Relaxed structures: F-43m ZnSe(110) on Pnma NdGaO3(100)

2 cells of ZnSe(110) on 1 of NdGaO3(100), with [001] along [001]; the film is strained by −3.4% and −3.9% in the plane and +3.0% along its normal. The learned potential PET-MAD placed the film on the substrate, for up to three pairs of terminations. DFT then relaxed up to 6 Å on each side of the interface, with the rest of the substrate held and the rest of the film rigid, and the same atoms of each slab alone.

The interface (14 Ga, 14 Nd, 42 O, 20 Se and 20 Zn atoms), relaxed in r2SCAN+rVV10:
110
Lattice="5.4229 0 0 0 7.7085 0 0 0 53.76" pbc="T T F"
O 3.695 0.085 7.318
O 3.692 3.769 7.319
O 0.37 1.927 8.149
Nd 2.808 5.783 8.106
O 5.293 5.778 8.274
Ga 5.269 0.076 8.365
Nd 2.745 1.929 8.414
Ga 5.268 3.779 8.364
O 1.51 4.078 9.432
O 1.508 7.485 9.429
O 4.273 0.235 9.991
O 4.271 3.616 9.99
Nd 0.085 5.78 10.83
O 2.347 1.927 11.009
Ga 2.688 0.025 11.079
Ga 2.687 3.83 11.08
O 3.027 5.781 11.075
Nd 5.381 1.927 11.318
O 1.156 4.146 12.28
O 1.156 7.415 12.28
O 3.857 0.33 12.713
O 3.857 3.524 12.713
Nd 2.655 5.781 13.629
O 0.434 1.927 13.778
Ga 0 0 13.873
Ga 0 3.854 13.873
O 4.989 5.781 13.967
Nd 2.768 1.927 14.117
O 1.566 4.184 15.033
O 1.566 7.379 15.033
O 4.277 0.33 15.464
O 4.277 3.524 15.464
Nd 0.056 5.781 16.38
O 2.278 1.927 16.529
Ga 2.712 0 16.624
Ga 2.712 3.854 16.624
O 3.145 5.781 16.719
Nd 5.367 1.927 16.868
O 1.146 4.184 17.784
O 1.146 7.379 17.784
O 3.857 0.33 18.215
O 3.857 3.524 18.215
Nd 2.655 5.781 19.131
O 0.434 1.927 19.281
Ga 0 0 19.375
Ga 0 3.854 19.375
O 4.989 5.781 19.47
Nd 2.768 1.927 19.619
O 1.566 4.184 20.535
O 1.566 7.379 20.535
O 4.276 0.307 20.999
O 4.275 3.547 20.998
Nd 0.047 5.782 21.886
O 2.328 1.928 22.026
Ga 2.72 3.862 22.148
Ga 2.72 7.701 22.148
Nd 5.394 1.928 22.341
O 3.119 5.782 22.273
O 1.125 4.119 23.189
O 1.125 7.444 23.189
O 3.752 0.321 23.912
O 3.751 3.535 23.911
O 5.004 5.782 24.608
O 0.322 1.928 24.679
Ga 0.041 3.916 24.73
Ga 0.041 7.648 24.731
Nd 2.644 5.783 24.758
Nd 2.575 1.928 25.267
O 1.46 4.019 25.986
O 1.46 7.547 25.986
Se 4.446 1.933 27.62
Se 4.252 5.787 27.581
Zn 0.444 3.983 27.7
Zn 0.444 7.592 27.7
Se 1.723 0.009 29.736
Zn 3.179 1.935 29.688
Se 1.723 3.861 29.736
Zn 3.172 5.789 29.727
Zn 0.43 0.015 31.788
Se 4.416 1.935 31.783
Zn 0.43 3.855 31.788
Se 4.434 5.79 31.795
Se 1.717 0.008 33.846
Zn 3.138 1.935 33.845
Se 1.717 3.863 33.846
Zn 3.138 5.79 33.845
Zn 0.427 0.008 35.901
Se 4.428 1.935 35.901
Zn 0.427 3.863 35.901
Se 4.428 5.79 35.901
Se 1.717 0.008 37.957
Zn 3.138 1.935 37.957
Se 1.717 3.863 37.957
Zn 3.138 5.79 37.957
Zn 0.427 0.008 40.012
Se 4.428 1.935 40.012
Zn 0.427 3.863 40.012
Se 4.428 5.79 40.012
Zn 3.114 1.94 42.032
Zn 3.114 5.794 42.032
Se 1.686 0.012 42.096
Se 1.686 3.866 42.096
Se 4.425 1.942 44.076
Se 4.425 5.796 44.076
Zn 0.444 0.015 44.227
Zn 0.444 3.869 44.227
Zn 2.711 1.944 45.712
Zn 2.711 5.798 45.712
Se 1.557 0.017 46.385
Se 1.557 3.871 46.385

The strained slab of F-43m ZnSe(110) alone (20 Se and 20 Zn atoms), relaxed in r2SCAN+rVV10:
40
Lattice="5.4229 0 0 0 7.7085 0 0 0 32" pbc="T T F"
Se 4.277 1.94 6.546
Se 4.277 5.794 6.546
Zn 0.011 0.012 7.218
Zn 0.011 3.867 7.218
Zn 3.166 1.939 8.7
Zn 3.166 5.793 8.7
Se 1.726 0.011 8.852
Se 1.724 3.866 8.852
Se 4.406 1.936 10.832
Se 4.407 5.792 10.832
Zn 0.413 0.01 10.895
Zn 0.412 3.864 10.895
Se 1.723 0.008 12.915
Zn 3.144 1.935 12.914
Se 1.723 3.862 12.915
Zn 3.144 5.789 12.914
Zn 0.433 0.008 14.97
Se 4.435 1.935 14.97
Zn 0.433 3.862 14.97
Se 4.435 5.789 14.97
Se 1.723 0.008 17.026
Zn 3.144 1.935 17.026
Se 1.723 3.862 17.026
Zn 3.144 5.789 17.026
Zn 0.433 0.008 19.081
Se 4.435 1.935 19.081
Zn 0.433 3.862 19.081
Se 4.435 5.789 19.081
Zn 3.12 1.939 21.1
Zn 3.12 5.793 21.1
Se 1.692 0.011 21.164
Se 1.692 3.866 21.164
Se 4.432 1.941 23.145
Se 4.432 5.795 23.145
Zn 0.45 0.014 23.296
Zn 0.45 3.868 23.296
Zn 2.717 1.943 24.781
Zn 2.717 5.797 24.781
Se 1.563 0.016 25.454
Se 1.563 3.87 25.454

The interface (14 Ga, 14 Nd, 42 O, 20 Se and 20 Zn atoms), relaxed in r2SCAN+rVV10:
110
Lattice="5.4229 0 0 0 7.7085 0 0 0 53.76" pbc="T T F"
O 1.984 3.812 7.14
O 3.697 0.007 7.221
O 0.142 1.932 8.121
Ga 0.359 3.797 8.137
O 5.233 5.607 8.093
Ga 5.248 0.01 8.24
Nd 2.819 5.686 8.182
Nd 2.759 1.866 8.285
O 1.468 7.464 9.2
O 4.043 3.631 9.636
O 1.304 4.028 9.735
O 4.267 0.162 9.897
Nd 0.033 5.751 10.795
O 2.339 1.871 10.892
Ga 2.711 0.015 11.037
Ga 2.691 3.796 11.018
O 2.999 5.784 10.994
Nd 5.378 1.989 11.101
O 1.136 7.416 12.155
O 1.176 4.145 12.275
O 3.857 0.33 12.612
O 3.857 3.524 12.612
Nd 2.655 5.781 13.528
O 0.434 1.927 13.678
Ga 0 0 13.772
Ga 0 3.854 13.772
O 4.989 5.781 13.867
Nd 2.768 1.927 14.016
O 1.566 4.184 14.932
O 1.566 7.379 14.932
O 4.277 0.33 15.363
O 4.277 3.524 15.363
Nd 0.056 5.781 16.28
O 2.278 1.927 16.429
Ga 2.712 0 16.523
Ga 2.712 3.854 16.523
O 3.145 5.781 16.618
Nd 5.367 1.927 16.767
O 1.146 4.184 17.683
O 1.146 7.379 17.683
O 3.857 0.33 18.115
O 3.857 3.524 18.115
Nd 2.655 5.781 19.031
O 0.434 1.927 19.18
Ga 0 0 19.275
Ga 0 3.854 19.275
O 4.989 5.781 19.369
Nd 2.768 1.927 19.518
O 1.566 4.184 20.435
O 1.566 7.379 20.435
O 4.266 3.533 20.795
O 4.27 0.308 20.876
Nd 0.061 5.762 21.829
Ga 2.73 0.003 22.025
O 2.314 1.961 21.954
Ga 2.744 3.891 22.012
Nd 5.377 1.918 22.211
O 3.139 5.806 22.165
O 1.105 7.488 22.992
O 4.006 3.529 23.385
O 1.362 4.17 23.497
O 3.903 0.359 23.706
Ga 0.216 0.003 24.643
O 0.334 2.009 24.672
Ga 5.25 3.922 24.72
Nd 2.764 5.836 24.696
O 5.104 5.866 24.685
Nd 2.679 2.017 24.929
O 1.834 7.659 25.57
O 3.88 3.803 26.047
Se 1.054 5.545 27.703
Se 1.02 1.951 27.79
Zn 4.796 3.777 27.8
Zn 0.038 7.583 28.287
Zn 2.204 5.605 29.839
Zn 2.21 1.869 29.885
Se 3.686 3.743 29.935
Se 3.643 7.589 29.867
Se 0.967 5.693 31.944
Zn 4.913 7.593 31.947
Se 0.955 1.796 31.964
Zn 4.99 3.751 31.98
Zn 2.243 1.818 34.016
Se 3.664 3.745 34.016
Zn 2.243 5.673 34.016
Se 3.664 7.6 34.016
Se 0.952 1.818 36.072
Zn 4.954 3.746 36.072
Se 0.952 5.673 36.072
Zn 4.954 7.6 36.072
Zn 2.243 1.818 38.127
Se 3.664 3.745 38.128
Zn 2.243 5.673 38.127
Se 3.664 7.6 38.128
Se 0.952 1.818 40.183
Zn 4.954 3.746 40.183
Se 0.952 5.673 40.183
Zn 4.954 7.6 40.183
Zn 2.266 1.823 42.202
Zn 2.266 5.677 42.202
Se 3.695 3.749 42.266
Se 3.695 7.603 42.266
Se 0.955 1.825 44.247
Se 0.955 5.679 44.247
Zn 4.937 3.752 44.398
Zn 4.937 7.606 44.398
Zn 2.67 1.827 45.883
Zn 2.67 5.681 45.883
Se 3.824 3.754 46.556
Se 3.824 7.608 46.556
